Relaxed structures: F-43m InP(110) on Fm-3m ZrO2(110)

3 cells of InP(110) on 4 of ZrO2(110), with [1-1-2] along [1-10]; the film is strained by −0.3% and −0.3% in the plane and +0.4% along its normal. The learned potential PET-MAD placed the film on the substrate, for up to three pairs of terminations. DFT then relaxed up to 6 Å on each side of the interface, with the rest of the substrate held and the rest of the film rigid, and the same atoms of each slab alone.

The strained slab of F-43m InP(110) alone (33 In and 33 P atoms), relaxed in r2SCAN+rVV10:
66
Lattice="7.1852 0 0 0 10.1614 0 0 0 34.56" pbc="T T F"
P 0.254 1.071 6.615
P 2.649 4.458 6.614
P 5.044 7.844 6.615
In 2.467 2.047 7.277
In 4.862 5.433 7.277
In 0.071 8.821 7.278
In 6.402 1.806 8.84
In 1.613 5.192 8.841
In 4.007 8.58 8.841
P 4 0.963 8.953
P 6.395 4.351 8.953
P 1.605 7.737 8.954
P 0.382 0.978 10.991
In 2.792 1.815 11.046
P 2.777 4.365 10.991
In 5.188 5.202 11.046
P 5.172 7.752 10.991
In 0.397 8.589 11.046
P 4.001 0.961 13.104
In 6.401 1.802 13.104
P 6.396 4.348 13.104
In 1.611 5.189 13.104
P 1.606 7.735 13.104
In 4.006 8.577 13.104
P 0.409 0.961 15.192
In 2.809 1.802 15.193
P 2.804 4.348 15.192
In 5.204 5.189 15.193
P 5.199 7.735 15.192
In 0.413 8.577 15.193
P 4.001 0.961 17.28
In 6.401 1.802 17.281
P 6.396 4.348 17.28
In 1.611 5.189 17.281
P 1.606 7.735 17.28
In 4.006 8.577 17.281
P 0.409 0.961 19.369
In 2.809 1.802 19.369
P 2.804 4.348 19.369
In 5.204 5.189 19.369
P 5.199 7.735 19.369
In 0.413 8.577 19.369
P 4.001 0.961 21.457
In 6.401 1.802 21.457
P 6.396 4.348 21.457
In 1.611 5.189 21.457
P 1.606 7.735 21.457
In 4.006 8.577 21.457
In 2.791 1.817 23.508
In 5.186 5.204 23.508
In 0.396 8.591 23.508
P 0.383 0.979 23.569
P 2.778 4.366 23.569
P 5.173 7.753 23.569
P 3.996 0.967 25.606
P 6.391 4.354 25.606
P 1.601 7.742 25.606
In 6.39 1.814 25.708
In 1.6 5.202 25.708
In 3.995 8.589 25.708
In 2.465 2.046 27.275
In 4.86 5.434 27.275
In 0.07 8.821 27.275
P 0.259 1.068 27.936
P 2.654 4.455 27.936
P 5.049 7.842 27.936
